Relaxed crystal structures

Si3N4 (P31c), relaxed in HSE06:
{"group": "P31c", "cell": {"a": 7.746, "c": 5.615}, "sites": [["Si", "6c", 0.0824, 0.5121, 0], ["Si", "6c", 0.0861, 0.8327, 0.2919], ["N", "2a", 0, 0, 0.2926], ["N", "2b", "1/3", "2/3", 0.9448], ["N", "6c", 0.0041, 0.6854, 0.0381], ["N", "6c", 0.0454, 0.3899, 0.2727]]}
